Relaxed structures from a DFT study of the reaction Ni* + Ga(CH3)3(g) → [1 Ga in Ni's place, with 1 CH3 adsorbed]* + Ni(CH3)2(g) at a top Ni atom (originally bonded to 5 O) on bare NiO(100)

They can include metastable forms and reference structures, such as a clean host or a free molecule. Learned potentials proposed many of the starting structures, and made any amorphous part.

A slab (CGaH3Ni79O80, net moment 2 μB), relaxed in r2SCAN+rVV10 with the first 64 atoms held:
164
Lattice="11.7531 0 0 2.9383 11.7208 0 0 0 27.5" pbc="T T F"
O 0 0.001 6
O 2.938 0.001 6
O 5.876 0.001 6
O 8.815 0.001 6
Ni 1.469 1.471 6.013
Ni 4.407 1.471 6.012
Ni 7.346 1.471 6.012
Ni 10.284 1.471 6.012
O 2.938 2.932 6
O 5.876 2.932 6
O 8.815 2.932 6
O 11.753 2.932 6
Ni 1.469 4.401 6.013
Ni 4.407 4.401 6.013
Ni 7.346 4.401 6.013
Ni 10.284 4.401 6.013
O 2.938 5.862 6
O 5.876 5.862 6
O 8.815 5.862 6
O 11.753 5.862 6
Ni 4.407 7.331 6.013
Ni 7.346 7.331 6.013
Ni 10.284 7.331 6.013
Ni 13.222 7.331 6.013
O 2.938 8.792 6
O 5.877 8.792 6
O 8.815 8.792 6
O 11.753 8.792 6
Ni 4.407 10.261 6.013
Ni 7.346 10.261 6.013
Ni 10.284 10.261 6.013
Ni 13.222 10.261 6.013
Ni 2.938 2.915 8.049
Ni 5.877 2.915 8.049
Ni 8.815 2.915 8.049
Ni 11.753 2.915 8.049
Ni 2.938 5.845 8.049
Ni 5.877 5.845 8.049
Ni 8.815 5.845 8.049
Ni 11.753 5.845 8.049
Ni 2.938 8.775 8.049
Ni 5.877 8.775 8.049
Ni 8.815 8.775 8.049
Ni 11.753 8.775 8.049
Ni 2.938 11.705 8.049
Ni 5.876 11.705 8.049
Ni 8.815 11.705 8.049
Ni 11.753 11.705 8.049
O 1.469 1.448 8.062
O 4.407 1.448 8.061
O 7.346 1.448 8.061
O 10.284 1.448 8.062
O 1.469 4.378 8.062
O 4.407 4.378 8.062
O 7.346 4.378 8.062
O 10.284 4.378 8.062
O 4.407 7.308 8.062
O 7.346 7.308 8.062
O 10.284 7.308 8.062
O 13.222 7.308 8.062
O 4.407 10.238 8.062
O 7.346 10.238 8.062
O 10.284 10.238 8.062
O 13.222 10.238 8.062
Ni 1.469 1.442 10.13
Ni 4.407 1.441 10.13
Ni 7.346 1.441 10.131
Ni 10.284 1.442 10.131
O 2.938 2.905 10.131
O 5.876 2.905 10.131
O 8.814 2.907 10.133
O 11.753 2.908 10.133
Ni 1.471 4.374 10.133
Ni 4.407 4.373 10.13
Ni 7.344 4.373 10.133
Ni 10.284 4.373 10.13
O 2.932 5.831 10.127
O 5.883 5.831 10.127
O 8.815 5.837 10.131
O 11.753 5.837 10.131
Ni 4.408 7.302 10.128
Ni 7.344 7.302 10.13
Ni 10.284 7.302 10.131
Ni 13.224 7.302 10.13
O 2.933 8.772 10.129
O 5.882 8.773 10.129
O 8.815 8.767 10.131
O 11.752 8.767 10.131
Ni 4.408 10.23 10.13
Ni 7.343 10.23 10.133
Ni 10.284 10.232 10.13
Ni 13.224 10.23 10.133
O 2.939 11.698 10.132
O 5.876 11.699 10.131
O 8.815 11.696 10.133
O 11.754 11.697 10.133
O 1.47 1.436 12.202
O 4.408 1.434 12.202
O 7.346 1.434 12.203
O 10.284 1.437 12.203
Ni 2.939 2.9 12.21
Ni 5.876 2.899 12.21
Ni 8.813 2.9 12.213
Ni 11.756 2.901 12.213
O 1.475 4.371 12.206
O 4.408 4.362 12.197
O 7.339 4.371 12.206
O 10.283 4.367 12.202
Ni 8.812 5.829 12.211
Ni 11.756 5.828 12.211
Ni 2.96 5.851 12.214
Ni 5.855 5.851 12.214
O 4.408 7.292 12.168
O 7.348 7.296 12.199
O 10.284 7.296 12.202
O 13.22 7.296 12.198
Ni 2.96 8.735 12.216
Ni 5.855 8.735 12.216
Ni 8.812 8.758 12.211
Ni 11.756 8.758 12.211
O 4.407 10.229 12.199
O 7.339 10.22 12.206
O 10.284 10.225 12.202
O 13.229 10.22 12.207
Ni 2.938 11.687 12.21
Ni 5.877 11.686 12.21
Ni 8.813 11.686 12.212
Ni 11.756 11.686 12.213
Ni 1.47 1.416 14.249
Ni 4.407 1.413 14.249
Ni 7.345 1.412 14.248
Ni 10.284 1.416 14.248
Ni 1.471 4.345 14.248
Ni 4.408 4.337 14.238
Ni 7.344 4.344 14.248
Ni 10.284 4.346 14.249
Ni 7.351 7.275 14.24
Ni 10.284 7.274 14.249
Ni 13.217 7.275 14.24
Ni 4.407 10.214 14.239
Ni 7.344 10.204 14.249
Ni 10.284 10.202 14.249
Ni 13.224 10.204 14.249
O 2.939 2.888 14.263
O 5.878 2.886 14.263
O 8.811 2.886 14.263
O 11.757 2.888 14.263
O 8.81 5.814 14.263
O 11.758 5.814 14.263
O 2.978 5.853 14.252
O 5.836 5.853 14.252
O 2.975 8.709 14.254
O 5.841 8.709 14.254
O 8.811 8.743 14.263
O 11.758 8.743 14.263
O 2.938 11.672 14.263
O 5.877 11.671 14.263
O 8.812 11.67 14.263
O 11.757 11.67 14.263
Ga 4.407 7.278 14.738
C 4.407 7.31 16.708
H 3.516 6.817 17.103
H 5.286 6.797 17.104
H 4.419 8.339 17.072
